Relaxed crystal structures

SrCuF4 (I4/mcm), relaxed in r2SCAN+U+rVV10:
{"group": "I4/mcm", "cell": {"a": 5.613, "c": 10.598}, "sites": [["Sr", "4a", 0, 0, 0.25], ["Cu", "4d", 0, 0.5, 0], ["F", "16l", 0.1719, 0.6719, 0.1236]]}

SrF2 (Fm-3m), relaxed in r2SCAN+U+rVV10:
{"group": "Fm-3m", "cell": {"a": 5.765}, "sites": [["Sr", "4a", 0, 0, 0], ["F", "8c", 0.25, 0.25, 0.25]]}

Li3CuF6 (R-3), relaxed in r2SCAN+U+rVV10:
{"group": "R-3", "cell": {"a": 8.314, "c": 9.83}, "sites": [["Li", "18f", 0.0423, 0.2673, 0.2084], ["Cu", "3a", 0, 0, 0], ["Cu", "3b", 0, 0, 0.5], ["F", "18f", 0.0204, 0.1867, 0.8821], ["F", "18f", 0.0211, 0.1997, 0.3964]]}

K2CuF4 (Cmce), relaxed in r2SCAN+U+rVV10:
{"group": "Cmce", "cell": {"a": 12.655, "b": 5.787, "c": 5.787}, "sites": [["K", "8d", 0.3578, 0, 0], ["Cu", "4a", 0, 0, 0], ["F", "8d", 0.1539, 0, 0], ["F", "8f", 0, 0.2317, 0.2317]]}

PbCuF6 (P-1), relaxed in r2SCAN+U+rVV10:
{"group": "P-1", "cell": {"a": 4.983, "b": 4.966, "c": 5.494, "alpha": 64.07, "beta": 89.6, "gamma": 62.23}, "sites": [["Pb", "1a", 0, 0, 0], ["Cu", "1f", 0.5, 0, 0.5], ["F", "2i", 0.0809, 0.5095, 0.2442], ["F", "2i", 0.2647, 0.8361, 0.7398], ["F", "2i", 0.4101, 0.8533, 0.256]]}

Na2CuF4 (P21/c), relaxed in r2SCAN+U+rVV10:
{"group": "P2_1/c", "cell": {"a": 3.23, "b": 9.156, "c": 5.559, "beta": 91.81}, "sites": [["Na", "4e", 0.4884, 0.1823, 0.5816], ["Cu", "2a", 0, 0, 0], ["F", "4e", 0.008, 0.6927, 0.6267], ["F", "4e", 0.4346, 0.0501, 0.2351]]}

Na3CuF6 (P21/c), relaxed in r2SCAN+U+rVV10:
{"group": "P2_1/c", "cell": {"a": 5.363, "b": 5.65, "c": 9.372, "beta": 124.4}, "sites": [["Na", "2a", 0, 0, 0], ["Na", "4e", 0.225, 0.066, 0.746], ["Cu", "2d", 0.5, 0, 0.5], ["F", "4e", 0.1604, 0.1774, 0.4462], ["F", "4e", 0.2625, 0.7216, 0.4294], ["F", "4e", 0.3926, 0.0525, 0.273]]}

Na3CuF6 (R-3), relaxed in r2SCAN+U+rVV10:
{"group": "R-3", "cell": {"a": 9.079, "c": 10.658}, "sites": [["Na", "18f", 0.0431, 0.2706, 0.2043], ["Cu", "3a", 0, 0, 0], ["Cu", "3b", 0, 0, 0.5], ["F", "18f", 0.0276, 0.1797, 0.8953], ["F", "18f", 0.0241, 0.1853, 0.4027]]}

CuCdF4 (I4/mcm), relaxed in r2SCAN+U+rVV10:
{"group": "I4/mcm", "cell": {"a": 5.296, "c": 10.266}, "sites": [["Cu", "4d", 0, 0.5, 0], ["Cd", "4a", 0, 0, 0.25], ["F", "16l", 0.1839, 0.6839, 0.1271]]}
